Relaxed point defects in Ti2V2C3 (C2/m)

Each is one defect in a periodic cell, named by the atoms that it adds and removes. Nearby atoms may have rearranged, and its site needn't be the most stable one. Unless it was free, the lattice is the bulk crystal's, which may come from another functional.

P in place of one C atom (C29PTi20V20), relaxed in r2SCAN:
70
Lattice="-3.7984 7.5525 -4.9564 -3.7984 -7.5525 -4.9564 -10.0649 0 0.0158" pbc="T T T"
Ti -13.969 0.002 -9.243
C -15.399 -1.526 -8.62
C -10.438 0.002 -8.631
C -15.398 1.53 -8.62
V -11.658 -1.51 -8.145
V -6.485 0.002 -8.051
V -11.657 1.514 -8.145
V -14.864 -4.525 -6.688
V -9.821 -3.01 -6.696
V -14.832 -1.527 -6.676
V -9.833 0.002 -6.7
V -14.832 1.531 -6.676
V -9.821 3.014 -6.697
V -14.864 4.529 -6.688
C -11.019 -4.506 -6.218
C -6.015 -3.018 -6.222
C -11.053 -1.506 -6.215
C -5.979 0.002 -6.173
C -11.053 1.51 -6.215
C -6.015 3.022 -6.222
C -11.018 4.51 -6.218
Ti -12.387 -5.943 -5.623
Ti -7.477 -4.514 -5.618
Ti -12.493 -3.014 -5.603
Ti -7.451 -1.504 -5.599
Ti -12.502 0.002 -5.615
Ti -7.451 1.508 -5.599
Ti -12.493 3.018 -5.603
Ti -7.478 4.518 -5.618
Ti -12.387 5.947 -5.624
P -13.86 -7.551 -4.94
C -8.827 -6.032 -4.947
C -13.86 -4.521 -4.939
C -8.827 -3 -4.947
C -13.859 -1.514 -4.94
C -8.827 0.002 -4.947
C -13.859 1.518 -4.939
C -8.827 3.004 -4.947
C -13.86 4.525 -4.939
C -8.827 6.036 -4.947
Ti -5.268 -5.943 -4.271
Ti -10.177 -4.515 -4.276
Ti -5.162 -3.014 -4.292
Ti -10.203 -1.504 -4.295
Ti -5.152 0.002 -4.28
Ti -10.203 1.508 -4.295
Ti -5.162 3.018 -4.292
Ti -10.177 4.519 -4.276
Ti -5.268 5.947 -4.271
C -6.635 -4.506 -3.676
C -11.64 -3.018 -3.673
C -6.601 -1.506 -3.679
C -11.676 0.002 -3.721
C -6.601 1.51 -3.679
C -11.639 3.022 -3.673
C -6.636 4.509 -3.676
V -2.791 -4.525 -3.206
V -7.833 -3.01 -3.198
V -2.823 -1.527 -3.219
V -7.821 0.002 -3.194
V -2.823 1.531 -3.219
V -7.833 3.014 -3.197
V -2.791 4.529 -3.206
V -11.17 0.002 -1.844
V -5.997 -1.51 -1.749
V -5.997 1.514 -1.749
C -2.257 -1.526 -1.275
C -7.216 0.002 -1.262
C -2.256 1.53 -1.275
Ti -3.685 0.002 -0.652
